Relaxed crystal structures

RbMoO(PO4)Cl (P4/nmm), relaxed in r2SCAN:
{"group": "P4/nmm", "origin": 2, "cell": {"a": 6.48, "c": 7.544}, "sites": [["Rb", "2a", 0.75, 0.25, 0], ["Mo", "2c", 0.25, 0.25, 0.4111], ["P", "2b", 0.75, 0.25, 0.5], ["O", "2c", 0.25, 0.25, 0.6312], ["O", "8i", 0.25, 0.5615, 0.3764], ["Cl", "2c", 0.25, 0.25, 0.0647]]}

SrLaTiMoO6 (I-4), relaxed in r2SCAN:
{"group": "I-4", "cell": {"a": 5.58, "c": 8.018}, "sites": [["La", "2c", 0, 0.5, 0.25], ["Sr", "2d", 0, 0.5, 0.75], ["Ti", "2a", 0, 0, 0], ["Mo", "2b", 0, 0, 0.5], ["O", "4e", 0, 0, 0.2442], ["O", "8g", 0.2949, 0.1917, -0.0059]]}

LiLa2MoO6 (P21/c), relaxed in r2SCAN:
{"group": "P2_1/n", "cell": {"a": 5.61, "b": 5.662, "c": 7.887, "beta": 89.94}, "sites": [["La", "4e", 0.9924, 0.0543, 0.2504], ["Mo", "2c", 0, 0.5, 0], ["Li", "2b", 0.5, 0, 0], ["O", "4e", 0.0869, 0.4839, 0.2418], ["O", "4e", 0.7136, 0.3108, 0.0408], ["O", "4e", 0.1929, 0.2164, 0.9498]]}
